Relaxed point defects in YOF (P4/nmm)

Each is one defect in a periodic cell, named by the atoms that it adds and removes. Nearby atoms may have rearranged, and its site needn't be the most stable one. Unless it was free, the lattice is the bulk crystal's, which may come from another functional.

As in place of one F atom (AsF19O20Y20, charge +3, atomic moments summing to 0.8 μB), loosely relaxed in r2SCAN:
60
Lattice="3.8333 7.6667 -5.4504 3.8333 7.6667 5.4504 7.6667 -3.8333 -5.4504" pbc="T T T"
F 8.613 2.976 -8.104
F 10.647 4.695 -8.112
F 12.431 6.753 -8.134
Y 10.527 2.882 -6.572
Y 10.615 6.593 -6.616
Y 6.568 6.695 -6.612
O 8.585 6.637 -5.681
O 8.59 2.845 -5.462
O 8.668 -0.907 -5.35
O 6.677 0.951 -5.394
O 6.583 4.765 -5.44
O 10.506 4.763 -5.38
O 12.621 6.54 -5.368
O 4.709 6.791 -5.416
O 10.604 8.477 -5.441
O 12.44 10.512 -5.335
Y 8.637 8.453 -4.46
Y 8.552 4.748 -4.368
Y 4.676 4.826 -4.295
Y 12.503 8.561 -4.251
Y 8.649 1.022 -4.24
Y 4.772 8.657 -4.237
Y 4.968 1.03 -3.992
F 5.193 -0.993 -2.999
F 8.245 6.435 -2.95
F 4.685 6.62 -2.757
F 6.831 1.087 -2.678
F 8.613 3.053 -2.674
F 6.397 4.526 -2.691
F 2.836 4.749 -2.673
F 10.525 4.925 -2.679
F 10.89 8.557 -2.665
F 10.646 12.645 -2.712
F 12.612 6.518 -2.582
F 4.674 2.638 -2.473
F 8.643 11.018 -2.51
O 6.698 8.595 -2.264
As 8.362 8.566 -1.559
Y 6.453 6.366 -1.39
Y 6.628 10.815 -1.244
Y 10.454 2.989 -1.114
Y 10.757 6.737 -1.14
Y 10.532 10.562 -1.11
Y 6.732 2.81 -1.04
Y 2.938 2.953 -1.009
O 8.221 7.267 -0.321
O 2.858 0.952 -0.009
O 6.78 4.796 0.041
O 4.882 6.823 0.007
O 6.668 12.561 -0.015
O 2.954 4.855 0.085
O 10.432 4.956 0.066
O 4.857 2.852 0.193
O 8.404 10.475 0.228
Y 4.861 4.858 1.223
Y 8.613 4.697 1.287
Y 4.641 8.583 1.309
F 6.734 8.246 2.361
F 2.703 4.919 2.772
F 4.637 6.693 2.774

As in place of one F atom (AsF47O48Y48, charge -1, atomic moments summing to 0.7 μB), relaxed in r2SCAN:
144
Lattice="0 -7.6667 -10.9007 7.6667 11.5 0 7.6667 -11.5 0" pbc="T T T"
O 10.559 -14.386 -10.878
O 4.799 -12.437 -10.893
O 8.653 -8.644 -10.893
O 12.442 -8.643 -10.893
O 8.64 -4.762 -10.875
O 12.436 -4.768 -10.897
O 10.554 -2.846 -10.892
O 2.858 -10.526 -10.843
Y 4.926 -6.79 -9.913
Y 0.821 -6.618 -9.912
Y 8.602 -14.394 -9.768
Y 8.627 -10.571 -9.752
Y 12.435 -10.564 -9.757
Y 8.638 -6.698 -9.755
Y 12.447 -6.708 -9.761
Y 4.81 -2.877 -9.763
Y 8.599 0.966 -9.752
Y 4.814 -10.52 -9.749
Y 12.461 -2.85 -9.739
Y 8.65 -2.849 -9.744
F 8.026 -16.225 -8.463
F 5.367 -8.681 -8.446
F 14.356 -6.935 -8.278
F 6.708 -6.446 -8.293
F 6.626 -14.184 -8.188
F 4.717 -12.454 -8.181
F 8.705 -12.451 -8.208
F 6.8 -10.715 -8.186
F 10.527 -10.508 -8.193
F 12.413 -8.659 -8.174
F 8.57 -8.575 -8.189
As 2.872 -6.697 -8.191
F 10.553 -6.711 -8.185
F 8.691 -4.767 -8.168
F 12.503 -4.814 -8.179
F 10.556 -2.89 -8.172
F 6.925 -2.696 -8.184
F 4.622 -1.095 -8.214
F 8.783 -0.819 -8.186
F 6.503 0.767 -8.201
F 2.596 -2.977 -8.07
F 10.792 1.065 -8.066
F 8.481 2.356 -7.964
F 4.918 -4.226 -7.948
Y 6.705 -12.455 -6.619
Y 6.711 -8.639 -6.626
Y 10.554 -8.625 -6.626
Y 6.709 -4.766 -6.601
Y 10.545 -4.787 -6.621
Y 14.375 -4.773 -6.622
Y 2.862 -0.961 -6.614
Y 6.718 -0.957 -6.616
Y 10.558 -0.949 -6.6
Y 6.71 2.864 -6.597
Y 2.968 -4.66 -6.46
Y 10.454 2.762 -6.457
O 8.602 -12.454 -5.464
O 6.712 -10.525 -5.467
O 10.542 -10.548 -5.484
O 4.781 -8.662 -5.474
O 8.644 -8.625 -5.487
O 6.714 -6.72 -5.501
O 10.547 -6.706 -5.469
O 8.639 -4.789 -5.456
O 12.448 -4.788 -5.461
O 0.969 -4.738 -5.481
O 10.552 -2.867 -5.463
O 14.368 -2.884 -5.451
O 8.612 -0.974 -5.456
O 4.814 -0.942 -5.492
O 6.713 0.955 -5.46
O 6.71 4.815 -5.491
O 6.718 -2.866 -5.438
O 12.481 -0.957 -5.447
O 4.785 2.878 -5.449
O 2.875 -6.698 -5.345
O 4.839 -4.775 -5.331
O 2.902 -2.78 -5.324
O 10.517 0.877 -5.334
O 8.583 2.874 -5.323
Y 8.63 -10.526 -4.323
Y 4.802 -6.726 -4.306
Y 8.631 -6.718 -4.332
Y 12.461 -6.701 -4.322
Y 8.642 -2.884 -4.315
Y 12.457 -2.882 -4.31
Y 0.935 -2.846 -4.286
Y 4.838 -2.823 -4.254
Y 8.584 0.924 -4.251
Y 12.482 0.941 -4.289
Y 4.788 0.951 -4.324
Y 8.617 4.837 -4.296
F 6.707 -10.543 -2.78
F 8.621 -8.614 -2.805
F 6.704 -6.701 -2.762
F 4.798 -0.952 -2.791
F 6.699 0.947 -2.77
F 2.876 0.964 -2.783
F 4.782 -8.615 -2.741
F 10.555 -6.706 -2.738
F 4.798 -4.776 -2.68
F 8.629 -4.805 -2.743
F 12.466 -4.793 -2.745
F 2.863 -2.875 -2.663
F 6.739 -2.874 -2.731
F 10.546 -2.884 -2.738
F 14.364 -2.863 -2.733
F 0.945 -0.954 -2.734
F 8.642 -0.971 -2.726
F 12.452 -0.966 -2.726
F 10.544 0.965 -2.678
F 4.811 2.888 -2.734
F 8.626 2.884 -2.674
F 6.711 4.804 -2.745
F 10.535 4.812 -2.68
F 8.609 6.73 -2.743
Y 6.656 -8.58 -1.219
Y 6.702 -4.792 -1.157
Y 10.539 -4.809 -1.161
Y 2.838 -0.97 -1.162
Y 6.765 -0.999 -1.2
Y 14.337 -0.979 -1.176
Y 2.909 2.881 -1.18
Y 6.748 2.904 -1.174
Y 6.71 6.711 -1.159
Y 2.885 -4.772 -1.137
Y 10.542 -0.963 -1.146
Y 10.535 2.897 -1.141
O 8.608 -8.588 -0.16
O 4.81 -0.995 -0.15
O 6.816 0.937 -0.128
O 2.872 0.961 -0.113
O 14.27 0.986 -0.132
O 6.68 -6.705 -0.028
O 8.621 -4.811 -0.027
O 6.734 -2.88 -0.017
O 10.535 -2.902 -0.024
O 0.901 -0.942 -0.006
O 10.541 0.962 0
O 4.844 2.862 -0.008
O 6.718 4.799 -0.011
O 4.795 6.709 -0.03
O 8.618 6.712 -0.02
O 6.694 8.625 -0.012

Ba in place of one Y atom (BaF20O20Y19, charge +1), loosely relaxed in r2SCAN:
60
Lattice="3.8333 7.6667 -5.4504 3.8333 7.6667 5.4504 7.6667 -3.8333 -5.4504" pbc="T T T"
F 10.343 4.769 -8.104
F 12.367 6.977 -8.086
Y 6.759 6.565 -6.731
Y 10.527 2.921 -6.608
Y 10.489 6.735 -6.591
O 8.617 -0.845 -5.644
O 4.928 6.664 -5.606
O 8.635 2.843 -5.479
O 6.752 4.724 -5.513
O 12.446 6.714 -5.484
O 6.649 0.929 -5.406
O 10.505 4.835 -5.447
O 8.515 6.751 -5.377
O 10.521 8.627 -5.417
Y 4.853 4.797 -4.367
Y 12.482 8.642 -4.355
Y 4.754 0.953 -4.272
Y 8.618 0.951 -4.34
Y 8.614 4.744 -4.297
Y 8.835 8.484 -4.055
Ba 4.902 8.662 -4.098
F 12.453 6.726 -2.852
F 8.654 2.802 -2.759
F 4.694 2.968 -2.756
F 6.792 4.702 -2.761
F 2.759 4.924 -2.782
F 12.328 10.53 -2.793
F 8.817 10.551 -2.807
F 10.563 12.541 -2.774
F 4.801 -0.897 -2.695
F 6.592 1.038 -2.71
F 10.565 4.758 -2.744
F 8.685 6.611 -2.685
F 10.621 8.529 -2.654
F 2.772 0.949 -2.562
F 4.841 6.46 -2.632
F 7.013 8.604 -2.545
Y 2.719 3.105 -1.409
Y 6.744 2.815 -1.242
Y 10.589 2.884 -1.189
Y 10.546 10.472 -1.157
Y 10.482 6.644 -1.11
Y 6.663 6.656 -1.085
Y 6.705 10.547 -1.12
O 8.602 2.838 -0.094
O 10.435 4.747 -0.055
O 4.608 2.711 -0.025
O 6.556 4.644 -0.023
O 2.9 4.818 -0.04
O 4.759 6.735 0.021
O 8.617 10.526 -0.029
O 6.741 12.477 -0.003
O 3.512 1.682 0.062
O 8.537 6.665 0.054
O 6.67 8.616 0.072
Y 8.578 4.707 1.116
Y 4.719 4.829 1.187
Y 4.751 8.649 1.166
F 2.934 4.709 2.705
F 4.76 6.657 2.653

Ba in place of one Y atom (BaF20O20Y19, charge +3), loosely relaxed in r2SCAN:
60
Lattice="3.8333 7.6667 -5.4504 3.8333 7.6667 5.4504 7.6667 -3.8333 -5.4504" pbc="T T T"
F 12.405 6.979 -8.081
F 10.056 4.74 -7.972
Y 6.707 6.612 -6.788
Y 10.487 6.82 -6.555
Y 10.414 2.891 -6.531
O 6.739 4.782 -5.57
O 4.903 6.732 -5.546
O 12.489 6.731 -5.455
O 8.449 6.935 -5.466
O 6.894 0.742 -5.44
O 10.493 4.899 -5.439
O 10.579 8.687 -5.395
O 8.598 2.903 -5.35
Y 4.897 4.744 -4.379
Y 4.835 0.869 -4.333
Y 8.591 4.896 -4.317
Y 12.528 8.65 -4.332
Y 8.741 8.7 -4.192
Y 8.632 1.077 -4.143
Ba 4.616 8.453 -3.649
F 4.774 -0.897 -2.777
F 4.892 3.009 -2.807
F 6.877 4.747 -2.758
F 10.57 4.75 -2.753
F 2.827 4.868 -2.824
F 8.718 6.672 -2.774
F 8.681 10.624 -2.759
F 10.567 12.473 -2.775
F 2.973 1.041 -2.697
F 6.627 1.048 -2.712
F 8.661 2.83 -2.68
F 12.45 6.767 -2.695
F 10.461 8.61 -2.698
F 12.355 10.411 -2.706
F 6.984 8.612 -2.633
F 4.848 6.222 -2.55
Y 3.049 3.07 -1.542
Y 10.453 6.65 -1.286
Y 6.768 2.887 -1.192
Y 10.615 2.905 -1.201
Y 10.591 10.451 -1.162
Y 6.656 6.649 -1.11
Y 6.761 10.521 -1.121
O 2.399 1.442 -0.07
O 1.414 2.397 -0.078
O 4.682 2.791 -0.078
O 2.742 4.693 -0.052
O 10.544 4.853 -0.063
O 8.6 6.645 -0.067
O 8.688 2.921 -0.015
O 6.62 4.732 0.001
O 4.673 6.702 0.014
O 6.691 8.57 0.027
O 8.704 10.435 -0.02
O 6.813 12.471 -0.041
Y 4.706 4.764 1.143
Y 4.759 8.642 1.148
Y 8.537 4.77 1.166
F 2.932 4.846 2.687
F 4.85 6.726 2.669

Ba in place of one Y atom (BaF20O20Y19, atomic moments summing to 0.9 μB), loosely relaxed in r2SCAN:
60
Lattice="3.8333 7.6667 -5.4504 3.8333 7.6667 5.4504 7.6667 -3.8333 -5.4504" pbc="T T T"
F 10.27 4.744 -8.075
F 12.391 6.989 -8.064
Y 10.546 2.866 -6.583
Y 6.778 6.689 -6.647
Y 10.519 6.705 -6.574
O 8.607 -0.828 -5.59
O 4.88 6.643 -5.587
O 6.653 0.965 -5.451
O 8.635 2.856 -5.487
O 6.762 4.761 -5.479
O 12.457 6.709 -5.451
O 10.535 8.615 -5.457
O 10.552 4.788 -5.447
O 8.627 6.69 -5.383
Y 4.845 4.793 -4.352
Y 4.757 0.973 -4.294
Y 8.593 0.973 -4.334
Y 8.646 4.75 -4.287
Y 12.462 8.623 -4.309
Y 8.732 8.568 -4.211
Ba 4.797 8.651 -4.066
F 6.645 1.085 -2.76
F 8.717 2.824 -2.759
F 4.698 2.945 -2.764
F 6.79 4.674 -2.755
F 10.563 4.804 -2.753
F 12.467 6.697 -2.787
F 12.309 10.508 -2.785
F 8.788 10.589 -2.787
F 10.577 12.583 -2.75
F 4.833 -0.846 -2.676
F 2.756 4.858 -2.71
F 8.617 6.631 -2.691
F 10.54 8.535 -2.72
F 4.839 6.441 -2.623
F 6.989 8.657 -2.603
Y 2.795 2.99 -1.259
Y 6.735 2.826 -1.221
Y 10.571 2.881 -1.176
Y 10.542 10.524 -1.169
Y 6.709 6.688 -1.114
Y 10.495 6.683 -1.148
Y 6.71 10.577 -1.121
O 3.118 1.098 -0.106
O 8.597 2.834 -0.051
O 10.408 4.77 -0.088
O 4.757 2.816 -0.043
O 6.621 4.705 -0.022
O 2.906 4.803 0.024
O 4.796 6.719 0.011
O 6.687 8.633 0.001
O 8.62 10.553 -0.032
O 6.718 12.478 0.034
O 8.563 6.694 0.057
Y 8.582 4.731 1.119
Y 4.76 4.837 1.196
Y 4.79 8.634 1.166
F 2.96 4.734 2.745
F 4.747 6.707 2.663
F 6.665 8.608 2.704

Ba in place of one Y atom (BaF20O20Y19, charge +2, atomic moments summing to 0.9 μB), loosely relaxed in r2SCAN:
60
Lattice="3.8333 7.6667 -5.4504 3.8333 7.6667 5.4504 7.6667 -3.8333 -5.4504" pbc="T T T"
F 10.302 4.767 -8.096
F 12.394 6.98 -8.091
Y 6.742 6.542 -6.75
Y 10.536 2.916 -6.621
Y 10.467 6.773 -6.614
O 8.663 -0.875 -5.643
O 4.933 6.658 -5.6
O 8.666 2.812 -5.49
O 6.775 4.711 -5.525
O 10.489 4.86 -5.472
O 12.407 6.761 -5.496
O 6.678 0.897 -5.408
O 8.492 6.804 -5.393
O 10.46 8.709 -5.426
Y 4.867 4.787 -4.374
Y 12.471 8.675 -4.374
Y 4.759 0.937 -4.293
Y 8.649 0.927 -4.343
Y 8.625 4.738 -4.315
Y 8.842 8.441 -3.984
Ba 4.837 8.633 -4.049
F 12.41 6.725 -2.862
F 8.639 2.818 -2.793
F 6.811 4.749 -2.772
F 10.587 4.718 -2.751
F 2.716 4.925 -2.79
F 8.753 10.53 -2.819
F 12.31 10.532 -2.813
F 10.536 12.504 -2.783
F 4.776 -0.914 -2.722
F 6.591 1.025 -2.717
F 4.73 3.005 -2.712
F 8.749 6.569 -2.702
F 10.623 8.533 -2.651
F 4.811 6.427 -2.616
F 7.006 8.53 -2.552
F 2.818 0.982 -2.542
Y 2.689 3.099 -1.5
Y 6.819 2.852 -1.316
Y 10.609 2.883 -1.191
Y 10.558 10.453 -1.158
Y 10.488 6.624 -1.108
Y 6.643 6.667 -1.084
Y 6.705 10.558 -1.114
O 8.618 2.848 -0.125
O 2.964 4.752 -0.061
O 4.451 2.558 -0.013
O 6.516 4.616 -0.039
O 10.433 4.748 -0.049
O 4.744 6.749 0.034
O 8.524 6.658 0.028
O 8.633 10.513 -0.025
O 6.749 12.472 0.001
O 3.403 1.644 0.11
O 6.656 8.642 0.072
Y 8.57 4.711 1.108
Y 4.73 8.679 1.141
Y 4.743 4.894 1.224
F 2.936 4.769 2.7
F 4.816 6.689 2.66

Ba in place of one Y atom (BaF48O48Y47, charge -1), relaxed in r2SCAN:
144
Lattice="0 -7.6667 -10.9007 7.6667 11.5 0 7.6667 -11.5 0" pbc="T T T"
O 6.679 -14.359 -10.883
O 10.573 -14.359 -10.88
O 4.795 -12.457 -10.897
O 2.906 -10.555 -10.872
O 4.827 -8.651 -10.882
O 12.427 -8.653 -10.884
O 8.626 -8.632 -10.89
O 4.825 -4.762 -10.881
O 8.628 -4.781 -10.873
O 12.428 -4.764 -10.877
O 6.724 -2.858 -10.885
O 10.531 -2.858 -10.885
O 4.792 -0.958 -10.897
O 8.627 -0.954 -10.898
O 6.681 0.943 -10.87
Y 8.625 -14.361 -9.772
Y 4.822 -6.705 -9.769
Y 12.431 -6.71 -9.769
Y 8.627 0.948 -9.76
Y 8.627 -10.556 -9.75
Y 4.806 -10.549 -9.732
Y 12.446 -10.55 -9.732
Y 8.627 -6.709 -9.743
Y 4.803 -2.866 -9.73
Y 8.627 -2.86 -9.732
Y 12.451 -2.865 -9.73
Ba 0.96 -6.706 -9.519
F 6.649 -14.346 -8.158
F 4.79 -12.459 -8.161
F 8.634 -12.49 -8.189
F 6.749 -10.574 -8.18
F 10.509 -10.576 -8.179
F 4.847 -8.688 -8.157
F 12.393 -8.68 -8.163
F 8.633 -8.628 -8.182
F 6.726 -6.715 -8.174
F 10.528 -6.698 -8.174
F 8.62 -4.789 -8.161
F 4.865 -4.735 -8.159
F 12.403 -4.725 -8.152
F 2.947 -2.86 -8.152
F 6.747 -2.838 -8.157
F 10.502 -2.842 -8.157
F 4.796 -0.958 -8.161
F 8.622 -0.923 -8.16
F 10.605 0.932 -8.151
F 6.642 0.943 -8.147
F 3.147 -6.703 -8.037
F 14.106 -6.709 -8.037
F 0.957 -4.533 -8.037
F 8.629 2.624 -8.03
Y 6.708 -12.468 -6.611
Y 2.893 -8.64 -6.555
Y 6.707 -8.627 -6.611
Y 10.545 -8.628 -6.612
Y 2.892 -4.774 -6.557
Y 6.712 -4.786 -6.6
Y 10.543 -4.788 -6.599
Y 14.359 -4.775 -6.558
Y 2.88 -0.968 -6.611
Y 6.712 -0.947 -6.595
Y 10.542 -0.947 -6.596
Y 6.696 2.859 -6.555
O 8.626 -12.465 -5.476
O 6.706 -10.545 -5.473
O 10.547 -10.544 -5.473
O 8.626 -8.624 -5.475
O 6.708 -6.707 -5.452
O 10.545 -6.71 -5.451
O 4.803 -8.625 -5.425
O 2.873 -6.706 -5.402
O 0.96 -4.794 -5.407
O 4.802 -4.787 -5.426
O 8.627 -4.791 -5.445
O 12.45 -4.788 -5.424
O 2.881 -2.869 -5.42
O 6.712 -2.872 -5.443
O 10.542 -2.872 -5.443
O 14.371 -2.87 -5.422
O 4.794 -0.959 -5.441
O 8.627 -0.953 -5.437
O 12.46 -0.959 -5.443
O 6.709 0.956 -5.419
O 10.546 0.957 -5.421
O 4.785 2.874 -5.428
O 8.627 2.882 -5.397
O 6.714 4.795 -5.402
Y 8.627 -10.543 -4.315
Y 4.799 -6.707 -4.281
Y 8.626 -6.719 -4.303
Y 12.455 -6.708 -4.281
Y 0.96 -2.861 -4.281
Y 4.804 -2.866 -4.282
Y 8.627 -2.878 -4.293
Y 12.449 -2.867 -4.282
Y 4.777 0.953 -4.285
Y 8.627 0.958 -4.27
Y 12.476 0.952 -4.285
Y 8.627 4.799 -4.256
F 6.714 -10.542 -2.782
F 8.628 -8.632 -2.79
F 0.959 -0.95 -2.785
F 2.872 0.956 -2.782
F 4.78 -8.622 -2.715
F 6.707 -6.704 -2.729
F 10.547 -6.703 -2.727
F 4.796 -4.79 -2.716
F 8.626 -4.794 -2.733
F 12.458 -4.79 -2.715
F 2.885 -2.877 -2.712
F 6.711 -2.875 -2.724
F 10.543 -2.875 -2.724
F 14.368 -2.878 -2.712
F 4.808 -0.959 -2.722
F 8.627 -0.965 -2.717
F 12.448 -0.961 -2.723
F 6.715 0.96 -2.714
F 10.541 0.958 -2.715
F 4.805 2.879 -2.717
F 8.628 2.882 -2.69
F 6.706 4.797 -2.696
F 10.548 4.799 -2.696
F 8.626 6.719 -2.702
Y 6.698 -8.62 -1.16
Y 2.888 -0.965 -1.156
Y 14.366 -0.966 -1.156
Y 2.888 2.881 -1.161
Y 2.882 -4.782 -1.134
Y 6.703 -4.8 -1.147
Y 10.55 -4.801 -1.147
Y 6.714 -0.968 -1.142
Y 10.538 -0.969 -1.143
Y 6.716 2.891 -1.135
Y 10.539 2.891 -1.134
Y 6.705 6.718 -1.134
O 8.626 -8.494 -0.124
O 0.96 -1.089 -0.119
O 3.02 0.96 -0.112
O 14.233 0.958 -0.112
O 8.626 -4.796 -0.019
O 6.723 -2.889 -0.004
O 10.53 -2.89 -0.004
O 6.73 0.96 -0.01
O 10.524 0.958 -0.01

Zn in place of one Y atom (F20O20Y19Zn, charge +1), loosely relaxed in r2SCAN:
60
Lattice="3.8333 7.6667 -5.4504 3.8333 7.6667 5.4504 7.6667 -3.8333 -5.4504" pbc="T T T"
F 10.563 4.755 -8.194
F 12.443 6.983 -8.054
Y 6.7 6.546 -6.753
Y 10.524 2.929 -6.636
Y 10.558 6.759 -6.635
O 8.678 -0.947 -5.453
O 6.742 4.729 -5.516
O 10.474 4.879 -5.472
O 4.883 6.67 -5.547
O 8.428 6.9 -5.452
O 6.809 0.85 -5.44
O 8.655 2.877 -5.425
O 12.47 6.69 -5.443
O 10.578 8.615 -5.411
Y 4.837 0.91 -4.3
Y 4.846 4.764 -4.349
Y 8.59 4.831 -4.314
Zn 4.451 8.176 -4.335
Y 12.518 8.609 -4.319
Y 8.69 0.993 -4.229
Y 8.752 8.65 -4.17
F 4.84 -1.031 -2.757
F 2.867 4.83 -2.751
F 6.732 4.831 -2.766
F 8.774 6.622 -2.753
F 4.799 6.736 -2.805
F 10.593 12.442 -2.76
F 6.6 1.031 -2.704
F 8.609 2.86 -2.726
F 4.781 2.983 -2.744
F 10.581 4.701 -2.741
F 12.498 6.66 -2.717
F 10.559 8.59 -2.713
F 12.446 10.518 -2.737
F 8.718 10.597 -2.747
F 6.99 8.574 -2.613
F 3.024 0.943 -2.433
Y 2.928 2.993 -1.268
Y 10.557 2.841 -1.192
Y 6.71 2.851 -1.159
Y 10.519 6.614 -1.163
Y 6.684 6.722 -1.163
Y 6.714 10.479 -1.154
Y 10.593 10.453 -1.148
O 4.756 6.73 -0.056
O 4.726 2.748 -0.027
O 8.649 2.847 -0.031
O 2.889 4.803 -0.037
O 6.676 4.757 -0.025
O 10.551 4.754 -0.007
O 8.618 6.68 -0.038
O 8.674 10.468 -0.015
O 6.756 12.428 -0.029
O 6.703 8.601 0.111
O 1.93 1.786 0.398
Y 4.777 4.779 1.111
Y 8.634 4.756 1.126
Y 4.738 8.625 1.139
F 4.888 6.699 2.627
F 2.965 4.856 2.69

Zn in place of one Y atom (F20O20Y19Zn, charge +3), loosely relaxed in r2SCAN:
60
Lattice="3.8333 7.6667 -5.4504 3.8333 7.6667 5.4504 7.6667 -3.8333 -5.4504" pbc="T T T"
F 10.535 4.73 -8.194
F 12.445 6.956 -8.056
Y 6.72 6.617 -6.761
Y 10.455 2.925 -6.592
Y 10.575 6.801 -6.603
O 6.706 4.787 -5.561
O 10.476 4.894 -5.485
O 4.884 6.8 -5.479
O 8.465 6.924 -5.482
O 6.887 0.748 -5.441
O 8.609 2.905 -5.372
O 12.496 6.733 -5.387
O 10.601 8.685 -5.4
Y 4.83 0.865 -4.32
Y 4.875 4.743 -4.347
Y 8.578 4.891 -4.338
Y 12.54 8.671 -4.322
Zn 4.254 8.086 -4.152
Y 8.725 8.668 -4.173
Y 8.629 1.064 -4.14
F 4.845 -1.005 -2.771
F 2.909 4.849 -2.783
F 6.739 4.858 -2.782
F 8.745 6.67 -2.787
F 10.579 12.49 -2.775
F 6.613 1.048 -2.714
F 8.602 2.875 -2.695
F 4.837 3.01 -2.749
F 10.549 4.744 -2.748
F 4.776 6.734 -2.746
F 10.52 8.625 -2.707
F 12.432 10.522 -2.714
F 8.69 10.629 -2.74
F 3.013 0.977 -2.603
F 12.469 6.731 -2.593
F 6.957 8.611 -2.617
Y 2.993 3.003 -1.428
Y 10.451 6.669 -1.271
Y 6.735 2.886 -1.167
Y 10.583 2.874 -1.237
Y 6.619 6.718 -1.171
Y 10.585 10.464 -1.151
Y 6.72 10.473 -1.143
O 8.592 6.655 -0.093
O 6.813 12.484 -0.061
O 4.675 2.766 -0.041
O 8.71 2.944 -0.024
O 2.722 4.674 -0.049
O 6.63 4.752 -0.013
O 10.634 4.864 -0.011
O 4.673 6.68 -0.014
O 8.695 10.434 0.007
O 2.351 1.329 0.148
O 6.678 8.572 0.077
O 1.365 2.247 0.199
Y 4.714 4.753 1.132
Y 4.733 8.618 1.14
Y 8.553 4.805 1.159
F 2.929 4.905 2.673
F 4.851 6.733 2.691

Zn in place of one Y atom (F20O20Y19Zn, atomic moments summing to 0.9 μB), relaxed in r2SCAN:
60
Lattice="3.8333 7.6667 -5.4504 3.8333 7.6667 5.4504 7.6667 -3.8333 -5.4504" pbc="T T T"
F 10.302 4.792 -8.045
F 12.459 6.946 -8.046
Y 10.545 2.913 -6.588
Y 6.759 6.676 -6.624
Y 10.58 6.707 -6.589
O 8.625 -1.002 -5.449
O 6.735 0.937 -5.438
O 8.62 2.889 -5.418
O 6.684 4.814 -5.439
O 10.551 4.814 -5.396
O 8.62 6.732 -5.445
O 12.481 6.702 -5.397
O 4.794 6.751 -5.448
O 10.557 8.632 -5.418
Y 4.792 0.952 -4.279
Y 8.627 4.8 -4.279
Y 12.467 8.625 -4.279
Y 8.626 0.947 -4.249
Y 4.793 4.803 -4.249
Y 8.614 8.626 -4.249
F 4.745 -0.883 -2.726
F 2.877 1.026 -2.692
F 6.627 1.022 -2.712
F 8.644 2.797 -2.7
F 4.777 2.952 -2.699
F 2.803 4.743 -2.726
F 6.793 4.729 -2.713
F 10.539 4.727 -2.69
F 8.672 6.637 -2.726
F 12.392 6.711 -2.691
F 10.465 8.609 -2.699
F 12.396 10.457 -2.711
F 8.689 10.623 -2.713
F 10.62 12.475 -2.7
F 4.792 6.469 -2.594
F 6.944 8.626 -2.596
Y 10.51 2.827 -1.174
Y 2.909 2.924 -1.174
Y 10.494 6.741 -1.174
Y 6.71 2.875 -1.127
Y 6.672 6.711 -1.138
Y 6.708 10.505 -1.139
Y 10.543 10.542 -1.126
O 2.832 0.959 0.001
O 4.771 2.85 0.012
O 8.648 2.902 0.012
O 2.853 4.787 0.005
O 6.696 4.786 0.031
O 10.586 4.791 0.003
O 8.632 6.686 0.005
O 8.633 10.528 0.031
O 6.733 12.465 0.005
O 4.771 6.717 0.055
O 6.702 8.604 0.054
Zn 0.959 0.957 0.386
Y 4.786 4.793 1.171
Y 8.637 4.792 1.202
Y 4.793 8.626 1.202
F 2.95 4.838 2.724
F 4.858 6.707 2.76

Zn in place of one Y atom (F20O20Y19Zn, charge +2, atomic moments summing to 0.9 μB), loosely relaxed in r2SCAN:
60
Lattice="3.8333 7.6667 -5.4504 3.8333 7.6667 5.4504 7.6667 -3.8333 -5.4504" pbc="T T T"
F 10.58 4.743 -8.185
F 12.449 6.956 -8.093
Y 6.715 6.547 -6.77
Y 10.495 2.928 -6.609
Y 10.568 6.771 -6.632
O 8.833 -1.104 -5.455
O 6.733 4.741 -5.542
O 10.471 4.887 -5.477
O 4.91 6.742 -5.511
O 8.437 6.908 -5.464
O 6.856 0.798 -5.444
O 8.633 2.891 -5.399
O 12.479 6.705 -5.436
O 10.586 8.633 -5.415
Y 4.868 4.76 -4.365
Y 4.838 0.887 -4.314
Y 8.582 4.862 -4.323
Y 12.53 8.629 -4.33
Y 8.659 1.057 -4.179
Zn 4.327 8.095 -4.218
Y 8.77 8.646 -4.168
F 4.845 -1.029 -2.77
F 4.833 3 -2.759
F 2.894 4.819 -2.773
F 6.749 4.855 -2.776
F 8.782 6.65 -2.769
F 4.776 6.695 -2.758
F 10.586 12.44 -2.777
F 6.618 1.035 -2.717
F 8.606 2.867 -2.713
F 10.568 4.715 -2.741
F 12.49 6.677 -2.667
F 10.567 8.606 -2.714
F 12.465 10.521 -2.73
F 8.705 10.6 -2.748
F 6.966 8.584 -2.637
F 3.033 0.962 -2.435
Y 3.008 3.025 -1.366
Y 6.721 2.86 -1.157
Y 10.575 2.864 -1.196
Y 10.473 6.62 -1.197
Y 6.646 6.723 -1.159
Y 10.595 10.452 -1.158
Y 6.722 10.48 -1.148
O 8.598 6.682 -0.067
O 4.694 2.744 -0.031
O 8.664 2.868 -0.035
O 2.818 4.759 -0.044
O 6.653 4.756 -0.026
O 10.56 4.797 -0.002
O 4.72 6.713 -0.027
O 8.691 10.445 -0.014
O 6.789 12.45 -0.042
O 6.691 8.597 0.111
O 1.901 1.663 0.425
Y 4.753 4.77 1.122
Y 8.607 4.77 1.117
Y 4.727 8.629 1.141
F 2.946 4.876 2.683
F 4.876 6.709 2.658
